Relaxed structures: R-3m RbNdSe2(10-14) on P4mm BaTiO3(100)

2 cells of RbNdSe2(10-14) on 5 of BaTiO3(100), with [1-210] along [02-1]; the film is strained by +2.7% and −4.1% in the plane and +0.7% along its normal. The learned potential PET-MAD placed the film on the substrate, for up to three pairs of terminations. DFT then relaxed up to 6 Å on each side of the interface, with the rest of the substrate held and the rest of the film rigid, and the same atoms of each slab alone.

The interface (25 Ba, 12 Nd, 75 O, 12 Rb, 24 Se and 25 Ti atoms), relaxed in r2SCAN+rVV10:
173
Lattice="-7.9523 4.0379 0 -3.9762 -8.0758 0 0 0 50.4" pbc="T T F"
O -5.971 -6.108 6.73
O -9.947 -2.07 6.73
O -5.971 -2.07 6.73
O -1.995 -2.07 6.73
O -5.971 1.968 6.73
Ba -3.967 -8.055 6.776
Ba -7.943 -4.018 6.776
Ba -3.967 -4.018 6.776
Ba -7.943 0.02 6.776
Ba -3.966 0.02 6.776
O -3.985 -6.096 8.641
Ti -5.949 -6.001 8.623
O -9.943 -4.107 8.633
O -5.966 -4.107 8.633
O -7.961 -2.058 8.641
O -3.985 -2.058 8.641
Ti -9.925 -1.964 8.623
Ti -5.949 -1.964 8.623
Ti -1.972 -1.964 8.623
O -9.943 -0.069 8.633
O -5.966 -0.069 8.633
O -1.99 -0.069 8.633
O -7.961 1.98 8.641
O -3.985 1.98 8.641
Ti -5.949 2.074 8.623
Ba -3.973 -8.062 10.681
O -5.966 -6.103 10.671
Ba -7.949 -4.024 10.681
Ba -3.973 -4.024 10.681
O -9.943 -2.065 10.671
O -5.966 -2.065 10.671
O -1.99 -2.065 10.671
Ba -7.949 0.014 10.681
Ba -3.973 0.014 10.681
O -5.966 1.973 10.671
O -3.976 -6.101 12.641
Ti -5.964 -5.989 12.641
O -9.94 -4.123 12.641
O -5.964 -4.123 12.641
O -7.952 -2.064 12.641
O -3.976 -2.063 12.641
Ti -9.94 -1.951 12.641
Ti -5.964 -1.951 12.641
Ti -1.988 -1.951 12.641
O -9.94 -0.085 12.641
O -5.964 -0.085 12.641
O -1.988 -0.085 12.641
O -7.952 1.974 12.641
O -3.976 1.974 12.641
Ti -5.964 2.087 12.641
Ba -3.976 -8.063 14.629
O -5.964 -6.101 14.629
Ba -7.952 -4.025 14.629
Ba -3.976 -4.025 14.629
O -9.94 -2.064 14.629
O -5.964 -2.063 14.629
O -1.988 -2.063 14.629
Ba -7.952 0.013 14.629
Ba -3.976 0.013 14.629
O -5.964 1.974 14.629
O -3.976 -6.101 16.617
Ti -5.964 -5.989 16.617
O -9.94 -4.123 16.617
O -5.964 -4.123 16.617
O -7.952 -2.064 16.617
O -3.976 -2.063 16.617
Ti -9.94 -1.951 16.617
Ti -5.964 -1.951 16.617
Ti -1.988 -1.951 16.617
O -9.94 -0.085 16.617
O -5.964 -0.085 16.617
O -1.988 -0.085 16.617
O -7.952 1.974 16.617
O -3.976 1.974 16.617
Ti -5.964 2.087 16.617
Ba -3.976 -8.063 18.605
O -5.964 -6.101 18.605
Ba -7.952 -4.025 18.605
Ba -3.976 -4.025 18.605
O -9.94 -2.064 18.605
O -5.964 -2.063 18.605
O -1.988 -2.063 18.605
Ba -7.952 0.013 18.605
Ba -3.976 0.013 18.605
O -5.964 1.974 18.605
Ti -9.998 -1.928 20.533
Ti -6.034 -1.919 20.55
O -3.93 -6.122 20.595
Ti -6.021 -6.012 20.613
O -5.948 -4.151 20.596
O -9.92 -4.128 20.608
O -7.907 -2.067 20.562
O -3.95 -2.068 20.6
Ti -2.06 -1.965 20.611
O -9.929 -0.081 20.555
O -5.954 -0.091 20.598
O -1.974 -0.108 20.608
O -7.907 1.968 20.631
O -3.936 1.96 20.598
Ti -6.019 2.113 20.623
O -9.867 -1.991 22.485
O -5.951 -6.135 22.613
Ba -7.913 -4.052 22.569
Ba -4.046 -4.074 22.559
O -1.994 -2.139 22.605
O -6 -2.048 22.581
Ba -3.98 0.029 22.649
O -5.9 1.986 22.633
Ba -0.108 -0.064 22.706
Ba -7.915 0.124 22.713
Ti -9.971 -1.947 24.287
O -3.869 -6.102 24.432
O -9.868 -3.975 24.351
Ti -6.105 -1.952 24.431
O -4.1 -2.236 24.502
O -7.94 -2.066 24.532
O -9.884 -0.113 24.538
Ti -2.336 -2.154 24.586
Ti -5.871 2.336 24.636
Ti -5.918 -5.952 24.662
O -5.985 -4.17 24.668
O -2.128 -0.374 24.666
O -5.751 -0.202 24.7
O -3.845 1.809 24.727
O -7.651 2.032 24.933
Nd -4.143 0.246 26.7
Se -5.375 -6.78 27.097
Se -9.267 -5.114 27.166
Nd -8.06 2.341 27.28
Se -2.924 -2.436 27.362
Rb -10.114 -1.654 27.443
Rb -6.236 -3.663 27.512
Se -7.013 -0.452 27.556
Se -4.02 0.388 30.03
Se -8.013 2.473 30.236
Nd -6.84 -0.294 30.442
Rb -4.952 -6.38 30.49
Rb -8.877 -4.402 30.495
Nd -2.927 -2.291 30.46
Se -5.774 -3.091 30.715
Se -9.775 -1.06 30.69
Se -2.862 -2.253 33.42
Se -6.838 -0.234 33.42
Nd -5.745 -3.001 33.641
Nd -9.721 -0.982 33.641
Rb -3.758 1.039 33.641
Rb -7.734 3.058 33.641
Se -4.652 -5.764 33.863
Se -8.628 -3.746 33.863
Se -5.703 -2.976 36.62
Se -9.679 -0.957 36.62
Nd -4.61 -5.743 36.841
Nd -8.586 -3.724 36.841
Rb -2.623 -1.703 36.841
Rb -6.599 0.316 36.841
Se -3.517 1.588 37.063
Se -7.493 3.607 37.063
Se -4.61 -5.732 39.894
Se -8.586 -3.714 39.894
Rb -5.512 -2.503 40.104
Rb -9.488 -0.484 40.104
Nd -3.502 1.592 40.108
Nd -7.478 3.611 40.108
Se -2.424 -1.248 40.219
Se -6.4 0.771 40.219
Nd -2.474 -1.351 43.129
Nd -6.45 0.668 43.129
Se -3.549 1.492 43.104
Se -7.525 3.51 43.104
Rb -4.422 -5.315 43.493
Rb -8.398 -3.296 43.493
Se -5.289 -1.998 43.54
Se -9.265 0.021 43.54

The strained slab of R-3m RbNdSe2(10-14) alone (12 Nd, 12 Rb and 24 Se atoms), relaxed in r2SCAN+rVV10:
48
Lattice="-7.9523 4.0379 0 -3.9762 -8.0758 0 0 0 30.24" pbc="T T F"
Se -5.193 -6.981 6.929
Se -9.169 -4.962 6.93
Rb -6.044 -3.628 6.894
Rb -10.021 -1.611 6.908
Se -2.938 -2.344 7.354
Se -6.914 -0.325 7.353
Nd -4.025 0.474 7.367
Nd -8.001 2.492 7.366
Se -4.064 0.382 10.201
Se -8.04 2.401 10.201
Rb -4.937 -6.406 10.315
Rb -8.913 -4.388 10.315
Nd -2.978 -2.436 10.311
Nd -6.954 -0.417 10.311
Se -5.832 -3.156 10.521
Se -9.808 -1.137 10.522
Se -2.935 -2.383 13.297
Se -6.911 -0.364 13.297
Nd -5.818 -3.131 13.518
Nd -9.794 -1.112 13.518
Rb -3.831 0.909 13.518
Rb -7.807 2.928 13.518
Se -4.726 -5.895 13.74
Se -8.702 -3.876 13.74
Se -5.776 -3.106 16.498
Se -9.752 -1.087 16.498
Nd -4.683 -5.873 16.718
Nd -8.659 -3.854 16.718
Rb -2.696 -1.833 16.718
Rb -6.672 0.186 16.718
Se -3.591 1.458 16.94
Se -7.567 3.477 16.94
Se -4.684 -5.863 19.771
Se -8.66 -3.844 19.771
Rb -5.585 -2.633 19.981
Rb -9.561 -0.615 19.981
Nd -3.575 1.461 19.986
Nd -7.551 3.48 19.986
Se -2.497 -1.378 20.097
Se -6.474 0.641 20.097
Nd -2.548 -1.481 23.006
Nd -6.524 0.537 23.006
Se -3.622 1.361 22.981
Se -7.599 3.38 22.981
Rb -4.495 -5.445 23.37
Rb -8.472 -3.426 23.37
Se -5.363 -2.128 23.418
Se -9.339 -0.109 23.418

The interface (25 Ba, 12 Nd, 75 O, 12 Rb, 24 Se and 25 Ti atoms), relaxed in r2SCAN+rVV10:
173
Lattice="-7.9523 4.0379 0 -3.9762 -8.0758 0 0 0 51.2" pbc="T T F"
O -3.88 -6.147 6.78
O -9.894 -4.188 6.802
O -5.917 -4.189 6.802
O -7.856 -2.109 6.78
O -3.88 -2.109 6.78
O -9.893 -0.151 6.802
O -5.917 -0.151 6.802
O -1.941 -0.151 6.802
O -7.856 1.929 6.78
O -3.88 1.929 6.78
Ti -6.04 -5.98 6.912
Ti -10.016 -1.942 6.912
Ti -6.04 -1.942 6.912
Ti -2.064 -1.942 6.912
Ti -6.04 2.096 6.912
Ba -7.971 -4.029 8.713
Ba -3.995 -4.029 8.713
Ba -7.971 0.009 8.713
Ba -3.995 0.009 8.713
Ba -0.019 0.009 8.713
O -5.942 -6.109 8.792
O -9.918 -2.072 8.792
O -5.942 -2.072 8.792
O -1.966 -2.072 8.792
O -5.942 1.966 8.792
O -3.928 -6.114 10.78
Ti -6.033 -5.975 10.797
O -9.921 -4.141 10.782
O -5.945 -4.141 10.782
O -7.904 -2.076 10.78
O -3.928 -2.076 10.78
Ti -10.009 -1.937 10.797
Ti -6.033 -1.937 10.797
Ti -2.057 -1.937 10.797
O -9.921 -0.103 10.782
O -5.945 -0.103 10.782
O -1.969 -0.103 10.782
O -7.904 1.962 10.78
O -3.928 1.962 10.78
Ti -6.033 2.101 10.797
Ba -3.976 -8.063 12.765
O -5.964 -6.101 12.765
Ba -7.952 -4.025 12.765
Ba -3.976 -4.025 12.765
O -9.94 -2.064 12.765
O -5.964 -2.063 12.765
O -1.988 -2.063 12.765
Ba -7.952 0.013 12.765
Ba -3.976 0.013 12.765
O -5.964 1.974 12.765
O -3.976 -6.101 14.754
Ti -5.964 -5.989 14.754
O -9.94 -4.123 14.754
O -5.964 -4.123 14.754
O -7.952 -2.064 14.754
O -3.976 -2.063 14.754
Ti -9.94 -1.951 14.754
Ti -5.964 -1.951 14.754
Ti -1.988 -1.951 14.754
O -9.94 -0.085 14.754
O -5.964 -0.085 14.754
O -1.988 -0.085 14.754
O -7.952 1.974 14.754
O -3.976 1.974 14.754
Ti -5.964 2.087 14.754
Ba -3.976 -8.063 16.742
O -5.964 -6.101 16.742
Ba -7.952 -4.025 16.742
Ba -3.976 -4.025 16.742
O -9.94 -2.064 16.742
O -5.964 -2.063 16.742
O -1.988 -2.063 16.742
Ba -7.952 0.013 16.742
Ba -3.976 0.013 16.742
O -5.964 1.974 16.742
O -3.976 -6.101 18.73
Ti -5.964 -5.989 18.73
O -9.94 -4.123 18.73
O -5.964 -4.123 18.73
O -7.952 -2.064 18.73
O -3.976 -2.063 18.73
Ti -9.94 -1.951 18.73
Ti -5.964 -1.951 18.73
Ti -1.988 -1.951 18.73
O -9.94 -0.085 18.73
O -5.964 -0.085 18.73
O -1.988 -0.085 18.73
O -7.952 1.974 18.73
O -3.976 1.974 18.73
Ti -5.964 2.087 18.73
O -5.966 -6.095 20.743
Ba -7.974 -3.986 20.709
Ba -3.935 -4.002 20.713
O -9.965 -2.067 20.694
O -5.963 -2.086 20.694
O -1.992 -2.043 20.693
Ba -7.953 0.011 20.713
Ba -4.017 -0.028 20.71
O -5.938 1.973 20.693
Ba -7.923 4.005 20.71
Ti -5.962 -6.045 22.554
O -9.928 -4.092 22.703
O -7.946 -2.057 22.738
O -3.979 -2.061 22.701
O -9.941 -0.076 22.741
O -5.965 -0.068 22.748
O -7.96 1.986 22.724
O -4.047 -6.11 22.828
O -5.961 -4.178 22.834
Ti -9.891 -1.994 22.799
Ti -5.935 -1.951 22.806
Ti -2.017 -1.985 22.801
O -2 -0.009 22.829
O -3.915 1.97 22.832
Ti -5.981 2.102 22.784
O -9.908 -2.099 24.632
O -2.039 -2.119 24.62
Ba -7.939 0.042 24.649
O -6.007 2.023 24.608
Ba -3.971 -4.126 24.703
Ba -7.886 -4.044 24.731
O -5.921 -2.043 24.65
Ba -0.038 0.004 24.706
Ba -3.997 0.065 24.733
O -5.942 -6.066 25.581
Nd -6.002 -6.197 27.769
Se -0.858 -0.902 27.853
Se -4.919 1.144 27.862
Rb -4.024 -2.136 28.086
Se -3.092 -5.453 28.201
Se -7.193 -3.394 28.188
Rb -7.983 -0.135 28.306
Nd -10.02 -4.262 28.363
Se -6.01 -6.175 31.036
Nd -3.207 -5.426 31.235
Se -10.002 -4.193 31.155
Nd -7.083 -3.466 31.243
Rb -1.192 -1.381 31.279
Rb -5.099 0.599 31.285
Se -4.255 -2.663 31.453
Se -8.24 -0.675 31.505
Se -3.2 -5.519 34.224
Se -7.177 -3.5 34.224
Rb -6.281 -6.792 34.444
Rb -10.257 -4.773 34.444
Nd -4.293 -2.752 34.444
Nd -8.27 -0.733 34.444
Se -1.41 -2.008 34.666
Se -5.386 0.011 34.666
Se -4.335 -2.777 37.424
Se -8.312 -0.758 37.424
Rb -3.439 -6.069 37.644
Rb -7.416 -4.05 37.644
Nd -1.452 -2.029 37.645
Nd -5.428 -0.01 37.645
Se -2.545 0.735 37.867
Se -6.521 2.754 37.867
Se -1.452 -2.04 40.697
Se -5.428 -0.021 40.697
Rb -4.527 -3.25 40.907
Rb -8.503 -1.231 40.907
Nd -2.561 0.731 40.912
Nd -6.537 2.75 40.912
Se -3.638 -6.524 41.023
Se -7.614 -4.505 41.023
Nd -3.588 -6.421 43.932
Nd -7.564 -4.402 43.932
Se -2.513 0.831 43.907
Se -6.489 2.85 43.907
Se -4.749 -3.755 44.344
Rb -1.64 -2.457 44.297
Se -8.725 -1.736 44.344
Rb -5.616 -0.438 44.297
